Relaxed structures: Cmc21 SrBi2Ta2O9(100) on I-42d ZnGeAs2(100)

2 cells of SrBi2Ta2O9(100) on 1 of ZnGeAs2(100), with [010] along [010]; the film is strained by +2.2% and +1.2% in the plane and −0.9% along its normal. The learned potential PET-MAD placed the film on the substrate, for up to three pairs of terminations. DFT then relaxed up to 6 Å on each side of the interface, with the rest of the substrate held and the rest of the film rigid, and the same atoms of each slab alone.

The interface (32 As, 16 Bi, 16 Ge, 72 O, 8 Sr, 16 Ta and 16 Zn atoms), relaxed in r2SCAN+rVV10:
176
Lattice="5.655 0 0 0 11.166 0 0 0 64" pbc="T T F"
Ge 5.215 6.124 7.614
Zn 0.009 0.007 9.119
As 1.708 1.556 9.258
As 4.008 9.549 9.416
As 4.843 4.76 9.53
As 0.979 6.553 9.577
Ge 2.759 0.016 10.836
Zn 0.159 2.689 10.795
Zn 2.913 5.554 10.881
Ge 5.576 8.371 10.917
As 4.245 1.413 12.248
As 1.444 4.167 12.289
As 1.402 9.747 12.299
As 4.203 6.988 12.36
Zn 0 0 13.706
Ge 2.828 2.792 13.706
Ge 0 5.583 13.706
Zn 2.828 8.374 13.706
As 1.417 1.396 15.12
As 4.241 4.187 15.116
As 1.41 6.979 15.12
As 4.241 9.77 15.123
Ge 2.828 0 16.534
Zn 0 2.792 16.534
Zn 2.828 5.583 16.534
Ge 0 8.374 16.534
As 4.238 1.396 17.947
As 4.245 6.979 17.947
As 1.414 9.77 17.944
As 1.414 4.187 17.951
Zn 0 0 19.361
Ge 2.828 2.792 19.361
Ge 0 5.583 19.361
Zn 2.828 8.374 19.361
As 1.417 1.396 20.775
As 4.241 4.187 20.771
As 1.41 6.979 20.775
As 4.241 9.77 20.778
Ge 2.828 0 22.189
Zn 0 2.792 22.189
Zn 2.828 5.583 22.189
Ge 0 8.374 22.189
As 4.238 1.396 23.602
As 1.414 4.187 23.606
As 4.245 6.979 23.602
As 1.414 9.77 23.599
Zn 0.015 0.008 25.024
Ge 2.829 2.805 25.003
Ge 0.005 5.582 25.042
Zn 2.807 8.354 24.99
As 1.455 1.41 26.419
As 4.229 4.172 26.444
As 4.215 9.748 26.375
As 1.439 6.988 26.454
Ge 2.888 0.017 27.815
Zn 5.564 2.665 27.833
Ge 0 8.425 27.809
Zn 2.841 5.58 27.903
As 1.314 4.148 29.203
As 1.247 10.011 29.178
As 4.355 6.99 29.286
As 4.414 1.136 29.354
Zn 2.683 8.423 30.18
Ge 2.878 2.695 30.306
Bi 0.131 5.573 31.209
O 1.782 7.025 31.431
O 3.678 3.809 31.489
O 2.196 1.714 31.733
O 2.935 9.489 31.922
Bi 1.469 10.949 32.339
Bi 2.756 7.703 33.129
Bi 3.12 3.024 33.407
O 2.83 0.136 33.999
O 0.999 2.896 34.017
O 2.975 5.237 33.987
O 0.91 8.405 33.955
O 4.715 1.385 35.791
Ta 0.501 2.726 35.819
Ta 3.296 5.493 35.84
O 4.701 6.973 35.797
Ta 0.459 8.328 35.802
O 4.739 9.754 35.788
Ta 3.278 11.114 35.808
O 4.75 4.157 35.869
O 1.894 6.931 36.115
O 1.881 1.353 36.246
O 1.936 9.715 36.196
O 1.949 4.121 36.276
O 3.555 0.013 37.872
Sr 3.349 2.684 37.873
O 0.255 2.811 37.873
Sr 0.483 5.469 37.873
O 3.555 5.596 37.872
Sr 3.349 8.267 37.873
O 0.255 8.394 37.873
Sr 0.483 11.052 37.873
O 1.849 1.323 39.567
O 1.962 4.119 39.565
O 1.849 6.906 39.567
O 1.962 9.702 39.565
O 4.673 1.43 39.944
Ta 0.512 2.692 39.938
O 4.796 4.222 39.939
Ta 3.324 5.487 39.939
O 4.673 7.013 39.944
Ta 0.512 8.275 39.938
O 4.796 9.805 39.939
Ta 3.324 11.07 39.939
O 2.971 0.038 41.781
O 0.852 2.856 41.777
O 2.971 5.621 41.781
O 0.852 8.439 41.777
Bi 3.185 2.314 42.796
Bi 0.742 5.086 42.763
Bi 3.185 7.897 42.796
Bi 0.742 10.669 42.763
O 1.843 1.135 44.041
O 4.668 1.137 43.976
O 2.027 3.912 44.048
O 4.854 3.911 43.967
O 1.843 6.718 44.041
O 4.668 6.72 43.976
O 2.027 9.495 44.048
O 4.854 9.494 43.967
Bi 0.359 2.309 45.222
Bi 3.568 5.09 45.248
Bi 0.359 7.892 45.222
Bi 3.568 10.673 45.248
O 0.144 0.044 46.23
O 3.679 2.852 46.233
O 0.144 5.627 46.23
O 3.679 8.435 46.233
O 1.844 1.431 48.068
Ta 3.339 2.69 48.071
O 1.97 4.224 48.072
Ta 0.498 5.485 48.074
O 1.844 7.014 48.068
Ta 3.339 8.273 48.071
O 1.97 9.807 48.072
Ta 0.498 11.068 48.074
O 4.675 1.321 48.444
O 4.791 4.118 48.442
O 4.675 6.904 48.444
O 4.791 9.701 48.442
O 0.728 0.013 50.137
Sr 0.521 2.684 50.138
O 3.082 2.811 50.138
Sr 3.311 5.469 50.138
O 0.728 5.596 50.137
Sr 0.521 8.267 50.138
O 3.082 8.394 50.138
Sr 3.311 11.052 50.138
O 4.699 1.342 51.746
O 4.772 4.132 51.749
O 4.699 6.925 51.746
O 4.772 9.715 51.749
O 1.882 1.393 52.233
Ta 3.352 2.703 52.179
O 1.932 4.183 52.232
Ta 0.478 5.496 52.183
O 1.882 6.976 52.233
Ta 3.352 8.286 52.179
O 1.932 9.766 52.232
Ta 0.478 11.079 52.183
O 3.911 2.781 53.983
O 5.566 5.572 53.983
O 3.911 8.364 53.983
O 5.566 11.155 53.983
Bi 0.003 2.481 55.26
Bi 3.815 5.271 55.258
Bi 0.003 8.064 55.26
Bi 3.815 10.854 55.258
O 4.446 1.284 56.377
O 5.018 4.073 56.38
O 4.446 6.867 56.377
O 5.018 9.656 56.38

The strained slab of Cmc21 SrBi2Ta2O9(100) alone (16 Bi, 72 O, 8 Sr and 16 Ta atoms), relaxed in r2SCAN+rVV10:
112
Lattice="5.655 0 0 0 11.166 0 0 0 38.4" pbc="T T F"
O 1.677 1.305 6.83
O 2.196 4.097 6.83
O 1.677 6.888 6.83
O 2.197 9.68 6.83
Bi 2.867 2.515 7.94
Bi 1.007 5.307 7.942
Bi 2.867 8.098 7.94
Bi 1.007 10.89 7.942
O 2.759 0.016 9.225
O 1.115 2.805 9.223
O 2.759 5.599 9.225
O 1.115 8.388 9.223
O 4.734 1.412 10.971
Ta 0.549 2.722 11.023
O 4.796 4.203 10.968
Ta 3.333 5.514 11.023
O 4.734 6.995 10.971
Ta 0.549 8.305 11.023
O 4.796 9.786 10.968
Ta 3.333 11.097 11.023
O 1.898 1.357 11.458
O 1.976 4.147 11.455
O 1.898 6.94 11.458
O 1.977 9.73 11.455
O 3.583 0.03 13.067
Sr 3.377 2.701 13.067
O 0.283 2.828 13.068
Sr 0.512 5.486 13.068
O 3.583 5.613 13.067
Sr 3.377 8.284 13.067
O 0.283 8.411 13.068
Sr 0.512 11.069 13.068
O 1.877 1.34 14.762
O 1.99 4.136 14.76
O 1.877 6.923 14.762
O 1.99 9.72 14.76
O 4.701 1.447 15.138
Ta 0.54 2.709 15.133
O 4.824 4.239 15.134
Ta 3.352 5.504 15.134
O 4.701 7.03 15.138
Ta 0.54 8.292 15.133
O 4.824 9.822 15.134
Ta 3.352 11.087 15.134
O 2.999 0.055 16.976
O 0.88 2.873 16.972
O 2.999 5.638 16.976
O 0.88 8.456 16.972
Bi 3.213 2.331 17.991
Bi 0.77 5.103 17.957
Bi 3.213 7.914 17.991
Bi 0.77 10.686 17.957
O 1.871 1.152 19.236
O 4.696 1.154 19.171
O 2.055 3.929 19.243
O 4.882 3.928 19.161
O 1.871 6.735 19.236
O 4.696 6.737 19.171
O 2.055 9.512 19.243
O 4.882 9.511 19.161
Bi 0.387 2.326 20.417
Bi 3.596 5.107 20.443
Bi 0.387 7.909 20.417
Bi 3.596 10.691 20.443
O 0.172 0.061 21.425
O 3.707 2.869 21.427
O 0.172 5.644 21.425
O 3.707 8.453 21.427
O 1.872 1.449 23.263
Ta 3.367 2.707 23.266
O 1.998 4.241 23.267
Ta 0.526 5.502 23.269
O 1.872 7.032 23.263
Ta 3.367 8.29 23.266
O 1.998 9.824 23.267
Ta 0.526 11.085 23.269
O 4.703 1.338 23.639
O 4.819 4.135 23.637
O 4.703 6.921 23.639
O 4.819 9.718 23.637
O 0.756 0.03 25.332
Sr 0.549 2.701 25.332
O 3.111 2.828 25.332
Sr 3.339 5.486 25.333
O 0.756 5.613 25.332
Sr 0.549 8.284 25.332
O 3.111 8.411 25.332
Sr 3.339 11.069 25.333
O 4.727 1.359 26.941
O 4.8 4.149 26.943
O 4.727 6.942 26.941
O 4.8 9.732 26.943
O 1.91 1.41 27.427
Ta 3.38 2.72 27.374
O 1.96 4.2 27.427
Ta 0.506 5.513 27.377
O 1.91 6.993 27.427
Ta 3.38 8.303 27.374
O 1.96 9.783 27.427
Ta 0.506 11.096 27.377
O 5.594 0.006 29.178
O 3.939 2.798 29.178
O 5.594 5.589 29.178
O 3.939 8.381 29.178
Bi 0.031 2.498 30.455
Bi 3.843 5.288 30.452
Bi 0.031 8.081 30.455
Bi 3.843 10.871 30.452
O 4.474 1.301 31.572
O 5.046 4.09 31.575
O 4.474 6.884 31.572
O 5.046 9.673 31.575

The interface (32 As, 16 Bi, 16 Ge, 72 O, 8 Sr, 16 Ta and 16 Zn atoms), relaxed in r2SCAN+rVV10:
176
Lattice="5.655 0 0 0 11.166 0 0 0 61.44" pbc="T T F"
As 1.062 0.611 6.652
As 4.942 9.987 6.754
Ge 2.905 10.941 8.149
Ge 0.466 8.264 8.224
Zn 0.352 2.243 8.308
Zn 2.192 6.415 8.503
As 1.391 4.216 9.434
As 4.122 1.42 9.511
As 4.322 7.1 9.488
As 1.526 9.775 9.781
Ge 5.593 5.573 10.917
Zn 5.608 0.058 10.951
Ge 2.806 2.842 10.951
Zn 2.9 8.329 11.044
As 1.417 1.396 12.383
As 4.241 4.187 12.379
As 1.41 6.979 12.383
As 4.241 9.77 12.387
Ge 2.828 0 13.797
Zn 0 2.792 13.797
Zn 2.828 5.583 13.797
Ge 0 8.374 13.797
As 4.238 1.396 15.211
As 1.414 4.187 15.214
As 4.245 6.979 15.211
As 1.414 9.77 15.207
Zn 0 0 16.624
Ge 2.828 2.792 16.624
Ge 0 5.583 16.624
Zn 2.828 8.374 16.624
As 1.417 1.396 18.038
As 4.241 4.187 18.034
As 1.41 6.979 18.038
As 4.241 9.77 18.042
Ge 2.828 0 19.452
Zn 0 2.792 19.452
Zn 2.828 5.583 19.452
Ge 0 8.374 19.452
As 4.238 1.396 20.866
As 1.414 4.187 20.869
As 4.245 6.979 20.866
As 1.414 9.77 20.862
Zn 0 0 22.279
Ge 2.828 2.792 22.279
Ge 0 5.583 22.279
Zn 2.828 8.374 22.279
As 1.435 1.354 23.703
As 4.234 4.156 23.687
As 1.456 6.991 23.676
As 4.214 9.814 23.708
Ge 0.075 8.476 25.037
Zn 5.525 2.623 25.084
Zn 2.843 5.559 25.108
Ge 2.835 0.015 25.196
As 1.303 4.081 26.311
As 4.432 7.011 26.36
As 1.355 9.862 26.641
As 4.205 1.322 26.724
Zn 2.692 8.084 27.531
Ge 0.127 5.587 27.795
Ge 2.551 2.749 27.909
Zn 5.455 11.029 28.355
As 3.72 4.681 28.892
As 2.008 6.441 29.105
O 5.453 1.275 29.828
O 5.193 9.837 29.893
O 4.871 6.896 30.289
O 0.667 4.134 30.455
Bi 1.512 2.295 30.556
Bi 0.524 8.211 31.123
Bi 4.556 0.073 31.407
Bi 4.731 5.079 31.466
O 0.776 0.131 32.375
O 4.354 2.664 32.352
O 0.909 6.128 32.429
O 4.525 8.835 32.43
Ta 4.099 2.893 34.163
O 2.708 4.413 34.168
Ta 1.297 5.743 34.217
O 2.689 10.01 34.239
Ta 1.251 0.144 34.261
O 2.598 1.612 34.257
O 2.684 7.211 34.268
Ta 4.118 8.527 34.265
O 5.526 4.369 34.454
O 5.454 1.552 34.64
O 5.463 7.18 34.639
O 5.533 9.959 34.687
Sr 4.068 0.121 36.283
O 1.485 0.248 36.283
Sr 1.278 2.92 36.283
O 3.84 3.046 36.283
Sr 4.068 5.704 36.283
O 1.485 5.831 36.283
Sr 1.278 8.503 36.283
O 3.84 8.629 36.283
O 5.434 1.558 37.978
O 5.547 4.355 37.976
O 5.434 7.141 37.978
O 5.547 9.938 37.976
Ta 1.253 0.139 38.35
Ta 4.097 2.927 38.349
O 2.725 4.457 38.349
Ta 1.253 5.722 38.35
Ta 4.097 8.51 38.349
O 2.725 10.04 38.349
O 2.602 1.665 38.354
O 2.602 7.248 38.354
O 0.9 0.273 40.192
O 4.437 3.092 40.188
O 0.9 5.856 40.192
O 4.437 8.675 40.188
Bi 1.115 2.549 41.206
Bi 4.326 5.321 41.173
Bi 1.115 8.132 41.206
Bi 4.326 10.904 41.173
O 2.597 1.373 42.387
O 2.784 4.146 42.377
O 2.597 6.955 42.387
O 2.784 9.729 42.377
O 5.427 1.37 42.452
O 5.611 4.147 42.459
O 5.427 6.953 42.452
O 5.611 9.73 42.459
Bi 3.944 2.544 43.633
Bi 3.944 8.127 43.633
Bi 1.498 5.326 43.658
Bi 1.498 10.909 43.658
O 3.728 0.279 44.641
O 1.609 3.088 44.643
O 3.728 5.862 44.641
O 1.609 8.671 44.643
Ta 4.082 0.138 46.485
O 5.428 1.667 46.478
Ta 1.269 2.925 46.482
O 5.555 4.46 46.482
Ta 4.082 5.721 46.485
O 5.428 7.25 46.478
Ta 1.269 8.508 46.482
O 5.555 10.043 46.482
O 2.605 1.557 46.855
O 2.721 4.353 46.853
O 2.605 7.14 46.855
O 2.721 9.936 46.853
Sr 1.241 0.121 48.548
O 4.312 0.248 48.547
Sr 4.106 2.92 48.548
O 1.012 3.046 48.548
Sr 1.241 5.704 48.548
O 4.312 5.831 48.547
Sr 4.106 8.503 48.548
O 1.012 8.629 48.548
O 2.629 1.577 50.156
O 2.702 4.368 50.159
O 2.629 7.16 50.156
O 2.702 9.951 50.159
Ta 4.063 0.148 50.593
O 5.467 1.628 50.643
Ta 1.281 2.939 50.59
O 5.517 4.419 50.643
Ta 4.063 5.731 50.593
O 5.467 7.211 50.643
Ta 1.281 8.521 50.59
O 5.517 10.002 50.643
O 3.496 0.224 52.394
O 1.841 3.017 52.394
O 3.496 5.807 52.394
O 1.841 8.6 52.394
Bi 3.587 2.717 53.671
Bi 1.745 5.507 53.668
Bi 3.587 8.3 53.671
Bi 1.745 11.09 53.668
O 2.376 1.519 54.787
O 2.947 4.308 54.791
O 2.376 7.102 54.787
O 2.947 9.891 54.791
